Relaxed structures from a DFT study of these cases:
- MoO2Cl2 adsorbed on a full inhibitor layer of methoxytrimethylsilane (bound by SiMe3(OMe) → SiC4H11O* + ½ H2; 2.6 per nm²) on bare Mo(110)
- the reaction MoO2Cl2 → MoO2Cl* + Cl* at a full inhibitor layer of methoxytrimethylsilane (bound by SiMe3(OMe) → SiC4H11O* + ½ H2; 2.6 per nm²) on bare Mo(110)
- MoO2Cl2 adsorbed on a full inhibitor layer of methoxytrimethylsilane (bound by SiMe3(OMe) → SiC4H11O* + ½ H2; 2.6 per nm²), less one molecule per cell, on bare Mo(110)
- the reaction MoO2Cl2 → MoO2Cl* + Cl* at a full inhibitor layer of methoxytrimethylsilane (bound by SiMe3(OMe) → SiC4H11O* + ½ H2; 2.6 per nm²), less one molecule per cell, on bare Mo(110)

They can include metastable forms and reference structures, such as a clean host or a free molecule. Learned potentials proposed many of the starting structures, and made any amorphous part.

A slab (C16Cl2H44Mo89O6Si4), relaxed in r2SCAN+rVV10 with the first 44 atoms held:
161
Lattice="12.9631 0 0 -6.1003 11.8623 0 0 0 27.5" pbc="T T F"
Mo 6.482 0 6
Mo 9.15 0.539 6
Mo 11.819 1.078 6
Mo 1.525 1.618 6
Mo 4.194 2.157 6
Mo 6.863 2.696 6
Mo 9.532 3.235 6
Mo -0.762 3.774 6
Mo 1.906 4.314 6
Mo 4.575 4.853 6
Mo 7.244 5.392 6
Mo -3.05 5.931 6
Mo -0.381 6.47 6
Mo 2.288 7.01 6
Mo 4.957 7.549 6
Mo 7.625 8.088 6
Mo -2.669 8.627 6
Mo 0 9.166 6
Mo 2.669 9.706 6
Mo 5.338 10.245 6
Mo -4.957 10.784 6
Mo -2.288 11.323 6
Mo 0 0 8.223
Mo 2.669 0.539 8.223
Mo 5.338 1.078 8.223
Mo 8.007 1.618 8.223
Mo 10.676 2.157 8.223
Mo 0.381 2.696 8.223
Mo 3.05 3.235 8.223
Mo 5.719 3.774 8.223
Mo 8.388 4.314 8.223
Mo -1.906 4.853 8.223
Mo 0.763 5.392 8.223
Mo 3.431 5.931 8.223
Mo 6.1 6.47 8.223
Mo 8.769 7.01 8.223
Mo -1.525 7.549 8.223
Mo 1.144 8.088 8.223
Mo 3.813 8.627 8.223
Mo 6.482 9.166 8.223
Mo -3.813 9.706 8.223
Mo -1.144 10.245 8.223
Mo 1.525 10.784 8.223
Mo 4.194 11.323 8.223
Mo 6.455 0.032 10.4
Mo 7.261 5.381 10.439
Mo -2.301 11.312 10.449
Mo 9.144 0.551 10.463
Mo 11.82 1.074 10.467
Mo 1.519 1.614 10.464
Mo 4.179 2.164 10.454
Mo 6.872 2.726 10.451
Mo 9.531 3.221 10.483
Mo -0.772 3.772 10.464
Mo 1.902 4.317 10.45
Mo 4.591 4.858 10.456
Mo -3.042 5.934 10.469
Mo -0.37 6.471 10.462
Mo 2.293 7.025 10.462
Mo 4.977 7.528 10.46
Mo 7.618 8.094 10.477
Mo -2.658 8.623 10.474
Mo -0.011 9.168 10.463
Mo 2.658 9.694 10.456
Mo 5.328 10.241 10.485
Mo -4.953 10.785 10.455
Mo 5.313 1.107 12.509
Mo 1.451 10.821 12.548
Mo 0.05 0.051 12.628
Mo 2.686 0.591 12.637
Mo 8.004 1.594 12.631
Mo 0.417 2.729 12.611
Mo 3.097 3.292 12.583
Mo 5.741 3.782 12.579
Mo 8.413 4.259 12.646
Mo -1.922 4.88 12.62
Mo 0.76 5.364 12.585
Mo 3.386 5.915 12.597
Mo 8.733 6.993 12.563
Mo 6.566 9.238 12.625
Mo -3.807 9.659 12.649
Mo -1.217 10.304 12.59
Mo 10.631 2.076 12.704
Mo 6.166 6.472 12.663
Mo -1.545 7.513 12.707
Mo 1.108 8.086 12.738
Mo 3.861 8.515 12.651
Mo 4.276 11.297 12.651
O 4.466 9.902 14.192
C 0.829 1.215 14.416
C 10.015 4.034 14.448
C 4.047 6.995 14.48
C -2.221 9.533 14.454
Mo 2.54 9.786 14.631
O 2.257 1.072 14.745
H 3.491 6.021 14.672
O 1.411 8.336 14.697
Cl 7.736 0.238 14.814
H 0.503 2.221 14.786
H 8.941 4.158 14.753
O 5.445 6.751 14.777
O -1.679 8.218 14.819
H -3.288 9.568 14.801
O 10.411 2.679 14.857
H 0.262 0.479 15.011
H -2.394 4.762 15.067
H -1.702 10.299 15.053
H 3.625 7.621 15.271
H 5.063 0.474 15.67
H 4.998 2.232 15.698
H -0.177 5.81 15.69
H 8.117 5.823 15.772
H 7.368 8.886 15.865
H 4.984 11.853 15.903
C 4.666 1.329 16.221
H 2.25 3.68 16.208
H 6.892 4.642 16.237
Si 2.82 1.279 16.332
H 7.849 2.598 16.348
H 1.014 6.9 16.401
Si 6.002 6.902 16.379
Si -1.224 7.925 16.439
Si 10.321 2.288 16.514
C 7.324 5.613 16.492
C -0.005 6.528 16.499
H 5.76 9.342 16.453
C 6.592 8.647 16.6
H 0.12 10.035 16.579
C 11.224 0.688 16.732
H 12.291 0.89 16.845
H -3.179 6.503 16.937
C 2.137 2.892 16.961
H -0.784 3.867 16.97
Cl 2.935 9.929 17.03
H -3.483 10.758 16.952
C 8.551 2.25 17.108
H 5.122 1.317 17.216
H 1.081 2.827 17.227
H 4.129 5.535 17.24
H -3.58 8.199 17.183
C -0.586 9.493 17.209
C -2.796 7.45 17.315
H -4.985 11.603 17.3
C -3.897 11.695 17.33
H 8.258 1.235 17.383
C -1.737 3.624 17.441
H -2.312 4.547 17.532
H 7.759 5.552 17.492
H -0.105 6.001 17.451
C 4.597 6.482 17.523
H -1.394 10.17 17.493
H 10.874 0.181 17.633
H 3.831 7.259 17.552
H 6.999 8.811 17.602
H 2.681 3.204 17.857
H 8.44 2.893 17.985
H -0.038 9.232 18.119
H -2.617 7.337 18.388
H -3.598 11.794 18.377
H -1.529 3.269 18.455
H 4.988 6.367 18.538

A slab (C16Cl2H44Mo89O6Si4), relaxed in r2SCAN+rVV10 with the first 44 atoms held:
161
Lattice="12.9631 0 0 -6.1003 11.8623 0 0 0 27.5" pbc="T T F"
Mo 6.482 0 6
Mo 9.15 0.539 6
Mo 11.819 1.078 6
Mo 1.525 1.618 6
Mo 4.194 2.157 6
Mo 6.863 2.696 6
Mo 9.532 3.235 6
Mo -0.762 3.774 6
Mo 1.906 4.314 6
Mo 4.575 4.853 6
Mo 7.244 5.392 6
Mo -3.05 5.931 6
Mo -0.381 6.47 6
Mo 2.288 7.01 6
Mo 4.957 7.549 6
Mo 7.625 8.088 6
Mo -2.669 8.627 6
Mo 0 9.166 6
Mo 2.669 9.706 6
Mo 5.338 10.245 6
Mo -4.957 10.784 6
Mo -2.288 11.323 6
Mo 0 0 8.223
Mo 2.669 0.539 8.223
Mo 5.338 1.078 8.223
Mo 8.007 1.618 8.223
Mo 10.676 2.157 8.223
Mo 0.381 2.696 8.223
Mo 3.05 3.235 8.223
Mo 5.719 3.774 8.223
Mo 8.388 4.314 8.223
Mo -1.906 4.853 8.223
Mo 0.763 5.392 8.223
Mo 3.431 5.931 8.223
Mo 6.1 6.47 8.223
Mo 8.769 7.01 8.223
Mo -1.525 7.549 8.223
Mo 1.144 8.088 8.223
Mo 3.813 8.627 8.223
Mo 6.482 9.166 8.223
Mo -3.813 9.706 8.223
Mo -1.144 10.245 8.223
Mo 1.525 10.784 8.223
Mo 4.194 11.323 8.223
Mo 6.459 0.024 10.411
Mo 7.262 5.378 10.442
Mo 2.296 7.016 10.441
Mo 4.991 7.525 10.447
Mo -2.3 11.314 10.448
Mo 9.143 0.552 10.457
Mo 11.817 1.078 10.473
Mo 1.519 1.616 10.463
Mo 4.183 2.165 10.454
Mo 6.871 2.721 10.454
Mo 9.528 3.221 10.488
Mo -0.775 3.776 10.466
Mo 1.902 4.317 10.452
Mo 4.591 4.852 10.454
Mo -3.042 5.936 10.468
Mo -0.369 6.48 10.467
Mo 7.629 8.095 10.469
Mo -2.66 8.625 10.473
Mo -0.01 9.165 10.463
Mo 2.655 9.693 10.451
Mo 5.337 10.238 10.482
Mo -4.957 10.782 10.468
Mo 5.319 1.104 12.515
Mo 0.061 0.088 12.636
Mo 2.691 0.6 12.63
Mo 8.008 1.573 12.637
Mo 0.41 2.745 12.61
Mo 3.095 3.29 12.593
Mo 5.74 3.775 12.586
Mo 8.41 4.254 12.638
Mo -1.93 4.893 12.619
Mo 0.76 5.39 12.585
Mo 3.375 5.903 12.599
Mo 6.153 6.479 12.642
Mo 8.715 7.014 12.562
Mo 3.867 8.486 12.608
Mo -1.206 10.3 12.585
Mo 1.46 10.811 12.552
Mo 10.625 2.074 12.709
Mo -1.556 7.522 12.701
Mo 6.518 9.269 12.673
Mo -3.831 9.667 12.651
Mo 4.258 11.297 12.655
Mo 1.12 8.126 12.766
O 4.785 9.798 14.034
C 0.826 1.267 14.419
C 10.01 4.05 14.446
C -2.208 9.523 14.445
C 4.003 7.085 14.49
H 3.474 6.075 14.616
Mo 2.803 9.722 14.618
O 2.263 1.153 14.731
H 8.933 4.153 14.745
O 1.383 8.502 14.676
Cl 7.757 0.056 14.836
H 0.492 2.274 14.781
O 5.406 6.861 14.765
O -1.693 8.197 14.816
H -3.271 9.579 14.801
O 10.427 2.702 14.864
H 0.28 0.535 15.034
H -1.666 10.281 15.035
H -2.418 4.787 15.07
H 3.556 7.589 15.362
H 5.089 0.522 15.682
H 4.996 2.28 15.702
H -0.272 5.723 15.691
H 8.139 5.877 15.692
H 11.159 0.046 15.927
H 7.451 8.855 15.928
H 6.921 4.654 16.062
C 4.671 1.375 16.224
H 1.01 6.834 16.176
Si 2.825 1.296 16.326
H 7.834 2.515 16.272
H 2.222 3.693 16.304
C 7.335 5.613 16.384
C 0.006 6.488 16.423
Si 6.015 6.91 16.356
Si -1.185 7.911 16.421
Si 10.311 2.315 16.518
H 0.234 9.964 16.498
H 5.875 9.358 16.566
C 6.672 8.618 16.661
C 11.265 0.747 16.758
H -3.447 10.749 16.843
H 12.323 0.983 16.886
C 2.115 2.871 17.019
H -3.206 6.585 16.974
Cl 3.205 9.841 17
C 8.526 2.219 17.063
H -0.825 3.898 17.083
H 5.115 1.375 17.225
H 4.173 5.491 17.19
C -0.47 9.461 17.159
H 1.057 2.778 17.27
H -3.468 8.293 17.311
H -4.95 11.563 17.264
C -3.863 11.665 17.27
H 8.265 1.201 17.358
H 7.756 5.494 17.385
H 0.02 6.025 17.413
C -2.733 7.485 17.364
C -1.813 3.668 17.482
H 10.577 4.596 17.517
C 4.639 6.427 17.512
H -1.245 10.17 17.459
H 3.868 7.194 17.602
H 10.92 0.228 17.655
H 7.1 8.701 17.664
H 8.36 2.881 17.917
H 2.643 3.152 17.935
H 0.091 9.188 18.058
H -3.541 11.72 18.314
H -2.503 7.316 18.42
H -1.685 3.325 18.514
H 5.057 6.261 18.51

A slab (C16H44Mo88O4Si4), relaxed in r2SCAN+rVV10 with the first 44 atoms held:
156
Lattice="12.9631 0 0 -6.1003 11.8623 0 0 0 27.5" pbc="T T F"
Mo 6.482 0 6
Mo 9.15 0.539 6
Mo 11.819 1.078 6
Mo 1.525 1.618 6
Mo 4.194 2.157 6
Mo 6.863 2.696 6
Mo 9.532 3.235 6
Mo -0.762 3.774 6
Mo 1.906 4.314 6
Mo 4.575 4.853 6
Mo 7.244 5.392 6
Mo -3.05 5.931 6
Mo -0.381 6.47 6
Mo 2.288 7.01 6
Mo 4.957 7.549 6
Mo 7.625 8.088 6
Mo -2.669 8.627 6
Mo 0 9.166 6
Mo 2.669 9.706 6
Mo 5.338 10.245 6
Mo -4.957 10.784 6
Mo -2.288 11.323 6
Mo 0 0 8.223
Mo 2.669 0.539 8.223
Mo 5.338 1.078 8.223
Mo 8.007 1.618 8.223
Mo 10.676 2.157 8.223
Mo 0.381 2.696 8.223
Mo 3.05 3.235 8.223
Mo 5.719 3.774 8.223
Mo 8.388 4.314 8.223
Mo -1.906 4.853 8.223
Mo 0.763 5.392 8.223
Mo 3.431 5.931 8.223
Mo 6.1 6.47 8.223
Mo 8.769 7.01 8.223
Mo -1.525 7.549 8.223
Mo 1.144 8.088 8.223
Mo 3.813 8.627 8.223
Mo 6.482 9.166 8.223
Mo -3.813 9.706 8.223
Mo -1.144 10.245 8.223
Mo 1.525 10.784 8.223
Mo 4.194 11.323 8.223
Mo 7.241 5.382 10.434
Mo 2.666 9.711 10.439
Mo 0.383 11.857 10.441
Mo 9.158 0.541 10.453
Mo 11.826 1.078 10.465
Mo 1.525 1.615 10.476
Mo 4.188 2.157 10.453
Mo 6.863 2.705 10.455
Mo 9.534 3.233 10.465
Mo -0.764 3.771 10.466
Mo 1.904 4.322 10.454
Mo 4.585 4.865 10.46
Mo -3.047 5.929 10.473
Mo -0.388 6.456 10.456
Mo 2.284 7.018 10.471
Mo 4.954 7.541 10.475
Mo 7.622 8.089 10.465
Mo -2.664 8.63 10.472
Mo -0.012 9.153 10.469
Mo 5.34 10.247 10.461
Mo -4.95 10.793 10.46
Mo -2.287 11.321 10.466
Mo 0 0.018 12.645
Mo 5.33 1.076 12.59
Mo 7.954 1.562 12.565
Mo 0.423 2.717 12.611
Mo 3.103 3.311 12.588
Mo 5.734 3.776 12.587
Mo 8.392 4.272 12.63
Mo -1.939 4.854 12.637
Mo 0.765 5.376 12.594
Mo 3.404 5.964 12.646
Mo 8.731 7.003 12.551
Mo 1.119 8.095 12.563
Mo 3.844 8.637 12.628
Mo 6.541 9.223 12.582
Mo -3.795 9.68 12.645
Mo -1.166 10.287 12.61
Mo 1.515 10.768 12.579
Mo 4.196 11.308 12.578
Mo 2.696 0.606 12.659
Mo 10.634 2.121 12.651
Mo 6.131 6.471 12.674
Mo -1.558 7.502 12.702
C 0.732 1.168 14.447
C 9.969 3.967 14.451
C 4.175 7.127 14.455
C -2.212 9.51 14.45
H 0.484 2.225 14.739
H 8.878 4.09 14.709
O 2.153 0.95 14.797
O 10.306 2.566 14.789
O 5.605 6.902 14.764
O -1.784 8.152 14.849
H 3.946 8.178 14.776
H -3.253 9.644 14.836
H -1.607 10.251 15.004
H 0.118 0.541 15.116
H 3.57 6.488 15.12
H 10.497 4.62 15.158
H 1.398 8.026 15.367
H 5.006 1.855 15.622
H 3.105 11.529 15.577
H 8.377 5.98 15.673
H 4.86 11.589 15.662
H -0.491 5.574 15.83
H 8.393 7.733 15.814
H 0.869 9.658 15.788
H 2.709 3.785 15.913
H 7.532 2.26 16.022
H 4.89 0.16 16.084
C 0.833 8.612 16.105
C 10.044 0.06 16.16
C 4.554 1.166 16.345
Si 2.71 1.36 16.337
Si 9.96 1.906 16.306
C 8.013 6.817 16.275
Si -0.902 7.968 16.28
Si 6.16 6.838 16.354
H 5.718 4.419 16.511
C 2.277 3.138 16.685
H 1.203 3.333 16.714
C -0.896 6.155 16.665
H 5.892 9.264 16.66
C 8.262 2.476 16.81
H -1.91 5.808 16.877
H 8.223 3.547 17.022
C 5.476 5.289 17.128
H 1.357 8.527 17.064
H -0.717 2.16 17.192
H 4.389 5.336 17.226
C 5.55 8.379 17.204
H -4.048 11.018 17.231
H 3.917 11.465 17.155
H 4.948 1.411 17.336
H 8.437 6.729 17.281
H 4.46 8.42 17.257
C 1.872 0.192 17.526
C 11.258 2.518 17.493
H -1.662 3.608 17.538
H -0.279 5.959 17.547
H -1.708 9.999 17.492
H 0.791 0.345 17.559
H -2.866 8.671 17.626
C -1.802 8.918 17.611
H 7.943 1.947 17.714
H 2.697 3.435 17.651
H 5.893 5.125 18.125
H 5.937 8.44 18.225
H 2.254 0.323 18.542
H 11.063 2.147 18.503
H -1.388 8.661 18.59

A slab (C16H44Mo88O4Si4), relaxed in r2SCAN+rVV10 with the first 44 atoms held:
156
Lattice="12.9631 0 0 -6.1003 11.8623 0 0 0 27.5" pbc="T T F"
Mo 6.482 0 6
Mo 9.15 0.539 6
Mo 11.819 1.078 6
Mo 1.525 1.618 6
Mo 4.194 2.157 6
Mo 6.863 2.696 6
Mo 9.532 3.235 6
Mo -0.762 3.774 6
Mo 1.906 4.314 6
Mo 4.575 4.853 6
Mo 7.244 5.392 6
Mo -3.05 5.931 6
Mo -0.381 6.47 6
Mo 2.288 7.01 6
Mo 4.957 7.549 6
Mo 7.625 8.088 6
Mo -2.669 8.627 6
Mo 0 9.166 6
Mo 2.669 9.706 6
Mo 5.338 10.245 6
Mo -4.957 10.784 6
Mo -2.288 11.323 6
Mo 0 0 8.223
Mo 2.669 0.539 8.223
Mo 5.338 1.078 8.223
Mo 8.007 1.618 8.223
Mo 10.676 2.157 8.223
Mo 0.381 2.696 8.223
Mo 3.05 3.235 8.223
Mo 5.719 3.774 8.223
Mo 8.388 4.314 8.223
Mo -1.906 4.853 8.223
Mo 0.763 5.392 8.223
Mo 3.431 5.931 8.223
Mo 6.1 6.47 8.223
Mo 8.769 7.01 8.223
Mo -1.525 7.549 8.223
Mo 1.144 8.088 8.223
Mo 3.813 8.627 8.223
Mo 6.482 9.166 8.223
Mo -3.813 9.706 8.223
Mo -1.144 10.245 8.223
Mo 1.525 10.784 8.223
Mo 4.194 11.323 8.223
Mo 7.242 5.384 10.435
Mo 2.668 9.71 10.445
Mo 0.384 11.855 10.44
Mo 9.156 0.542 10.457
Mo 11.824 1.078 10.467
Mo 1.526 1.615 10.476
Mo 4.188 2.157 10.453
Mo 6.863 2.705 10.457
Mo 9.534 3.232 10.468
Mo -0.764 3.768 10.467
Mo 1.904 4.322 10.451
Mo 4.589 4.866 10.463
Mo -3.044 5.93 10.471
Mo -0.387 6.457 10.452
Mo 2.285 7.019 10.471
Mo 4.955 7.54 10.478
Mo 7.62 8.086 10.463
Mo -2.665 8.629 10.475
Mo -0.012 9.154 10.469
Mo 5.337 10.245 10.457
Mo -4.949 10.795 10.457
Mo -2.288 11.321 10.465
Mo -0.005 0.018 12.636
Mo 5.323 1.075 12.583
Mo 7.956 1.56 12.57
Mo 0.426 2.717 12.611
Mo 3.1 3.31 12.587
Mo 5.735 3.773 12.583
Mo 8.394 4.275 12.63
Mo -1.936 4.859 12.629
Mo 0.763 5.378 12.59
Mo 3.398 5.967 12.64
Mo 8.724 7.001 12.551
Mo 1.118 8.095 12.559
Mo 3.851 8.632 12.646
Mo 6.534 9.218 12.574
Mo -3.793 9.677 12.641
Mo -1.166 10.292 12.61
Mo 1.517 10.76 12.588
Mo 4.196 11.307 12.578
Mo 2.697 0.605 12.665
Mo 10.629 2.118 12.665
Mo 6.14 6.477 12.695
Mo -1.553 7.505 12.703
C 0.721 1.155 14.441
C -2.229 9.493 14.443
C 9.996 3.992 14.45
C 4.149 7.075 14.475
H 8.913 4.122 14.725
O 2.134 0.921 14.812
H 0.454 2.194 14.769
O 10.363 2.603 14.817
O 5.556 6.755 14.807
O -1.787 8.138 14.84
H 3.965 8.135 14.796
H -3.263 9.626 14.843
H -1.613 10.238 14.98
H 0.097 0.491 15.063
H 10.536 4.667 15.129
H 3.504 6.464 15.126
H 7.607 1.094 15.492
H 1.339 8.518 15.541
H 4.263 11.504 15.53
H 5.049 1.229 15.616
H 3.293 3.782 15.679
H -0.208 5.725 15.673
H 8.551 6.56 15.701
H 7.142 9.325 15.719
H 0.522 9.993 16.042
H 7.433 2.747 16.074
H 1.606 3.717 16.187
Si 2.696 1.466 16.308
C 7.949 1.802 16.258
Si 9.802 1.931 16.264
H 7.672 5.138 16.28
Si 6.211 7.116 16.318
Si -0.958 7.987 16.308
C 0.645 8.933 16.281
C 10.539 0.239 16.432
C 2.603 3.323 16.397
C 7.825 6.207 16.442
H 5.509 9.499 16.356
C 4.454 0.907 16.478
C 6.446 8.953 16.48
H 11.613 0.252 16.626
C -0.64 6.18 16.571
H -1.552 11.686 16.568
H -1.556 5.644 16.824
H 7.615 1.419 17.228
H 1.121 8.862 17.264
H 3.955 11.585 17.267
H 4.898 1.357 17.372
H 2.889 3.654 17.402
H 4.803 5.421 17.436
H 0.066 6.042 17.395
H 8.253 6.342 17.441
H -4.629 11.481 17.416
H -3.087 8.191 17.545
H 6.849 9.199 17.468
H -2.243 9.741 17.545
C 1.598 0.689 17.601
H 0.605 1.145 17.623
C 10.372 3.053 17.64
H -1.515 3.238 17.585
H 9.861 4.019 17.617
C 5.006 6.483 17.592
H 4.054 7.017 17.557
C -2.103 8.661 17.62
H 2.035 0.808 18.596
H 10.16 2.592 18.608
H 5.417 6.604 18.598
H -1.706 8.449 18.617

A slab (C16Cl2H44Mo89O6Si4), relaxed in r2SCAN+rVV10 with the first 44 atoms held:
161
Lattice="12.9631 0 0 -6.1003 11.8623 0 0 0 27.5" pbc="T T F"
Mo 6.482 0 6
Mo 9.15 0.539 6
Mo 11.819 1.078 6
Mo 1.525 1.618 6
Mo 4.194 2.157 6
Mo 6.863 2.696 6
Mo 9.532 3.235 6
Mo -0.762 3.774 6
Mo 1.906 4.314 6
Mo 4.575 4.853 6
Mo 7.244 5.392 6
Mo -3.05 5.931 6
Mo -0.381 6.47 6
Mo 2.288 7.01 6
Mo 4.957 7.549 6
Mo 7.625 8.088 6
Mo -2.669 8.627 6
Mo 0 9.166 6
Mo 2.669 9.706 6
Mo 5.338 10.245 6
Mo -4.957 10.784 6
Mo -2.288 11.323 6
Mo 0 0 8.223
Mo 2.669 0.539 8.223
Mo 5.338 1.078 8.223
Mo 8.007 1.618 8.223
Mo 10.676 2.157 8.223
Mo 0.381 2.696 8.223
Mo 3.05 3.235 8.223
Mo 5.719 3.774 8.223
Mo 8.388 4.314 8.223
Mo -1.906 4.853 8.223
Mo 0.763 5.392 8.223
Mo 3.431 5.931 8.223
Mo 6.1 6.47 8.223
Mo 8.769 7.01 8.223
Mo -1.525 7.549 8.223
Mo 1.144 8.088 8.223
Mo 3.813 8.627 8.223
Mo 6.482 9.166 8.223
Mo -3.813 9.706 8.223
Mo -1.144 10.245 8.223
Mo 1.525 10.784 8.223
Mo 4.194 11.323 8.223
Mo 6.466 0.013 10.421
Mo 4.167 2.171 10.422
Mo 1.899 4.326 10.446
Mo 7.263 5.384 10.443
Mo 2.269 6.998 10.409
Mo 4.989 7.506 10.44
Mo 2.66 9.689 10.443
Mo 9.157 0.55 10.475
Mo 11.821 1.081 10.466
Mo 1.521 1.614 10.459
Mo 6.873 2.704 10.466
Mo 9.539 3.234 10.477
Mo -0.775 3.779 10.466
Mo 4.597 4.856 10.46
Mo -3.04 5.941 10.471
Mo -0.373 6.477 10.457
Mo 7.619 8.085 10.473
Mo -2.66 8.628 10.48
Mo -0.01 9.163 10.484
Mo 5.349 10.245 10.474
Mo -4.957 10.779 10.47
Mo -2.288 11.316 10.463
Mo 5.752 3.768 12.545
Mo 3.787 8.545 12.503
Mo 0.069 0.094 12.638
Mo 2.706 0.595 12.63
Mo 5.322 1.058 12.556
Mo 8.017 1.643 12.605
Mo 0.403 2.745 12.587
Mo 3.114 3.254 12.572
Mo 8.408 4.274 12.644
Mo -1.925 4.911 12.619
Mo 0.791 5.386 12.589
Mo 8.692 7.024 12.559
Mo -1.209 10.251 12.596
Mo 1.571 10.757 12.644
Mo 10.617 2.083 12.745
Mo 3.444 5.869 12.654
Mo 6.108 6.48 12.725
Mo -1.569 7.505 12.724
Mo 6.464 9.25 12.674
Mo -3.842 9.673 12.652
Mo 4.292 11.375 12.671
Mo 1.096 8.033 12.758
O 4.772 9.754 13.958
C 0.842 1.307 14.39
Cl 6.798 0.526 14.481
C 10.021 4.097 14.459
C -2.222 9.505 14.456
Mo 2.774 9.511 14.536
O 2.283 1.29 14.733
H 0.451 2.311 14.711
H 8.936 4.184 14.742
C 4.104 6.156 14.727
O 1.373 8.311 14.697
O -1.734 8.175 14.844
H -3.288 9.587 14.801
O 10.458 2.756 14.879
O 5.508 6.581 14.862
H 0.322 0.58 15.033
H -1.679 10.266 15.044
H -2.433 4.84 15.095
H 4.01 5.183 15.23
H 3.476 6.88 15.257
H 4.858 2.563 15.747
H 7.638 8.705 15.702
H -0.413 5.678 15.783
H 11.316 0.114 16.024
H 8.206 5.621 16.04
H 1.982 3.92 16.23
H 0.934 6.724 16.222
H 6.047 9.32 16.183
H 7.785 2.513 16.299
H 5.096 0.959 16.446
Si 2.683 1.559 16.368
Si 6.12 6.883 16.417
Si -1.194 7.937 16.449
C 6.829 8.597 16.431
H 0.248 9.978 16.351
C 4.502 1.87 16.516
Si 10.255 2.304 16.513
C -0.086 6.449 16.487
H 6.892 4.567 16.568
C 7.364 5.54 16.73
H 8.257 0.869 16.752
C 11.375 0.863 16.817
Cl 3.205 10.095 16.808
H -0.556 1.196 16.927
C 8.48 1.925 16.901
C 1.771 3.09 16.912
H -3.32 11.037 16.936
H 0.689 2.972 16.959
H -3.298 6.79 17.113
C -0.385 9.487 17.09
H -4.96 11.628 17.196
C 2.196 0.023 17.303
H -1.178 4.106 17.313
H -3.393 8.522 17.42
H 7.218 8.841 17.424
H 4.697 2.318 17.496
H 10.097 4.576 17.536
H -0.091 6.019 17.492
H 3.971 7.486 17.526
C -2.732 7.654 17.459
H -1.12 10.204 17.462
C 10.794 3.737 17.573
H 11.077 0.364 17.742
H 4.287 5.743 17.655
C 4.748 6.732 17.666
H 7.746 5.567 17.754
H 2.113 3.384 17.909
H 0.27 9.225 17.927
H 8.294 2.165 17.953
H 2.406 0.134 18.37
H -2.468 7.486 18.507
H 10.831 3.39 18.611
H 5.181 6.887 18.66
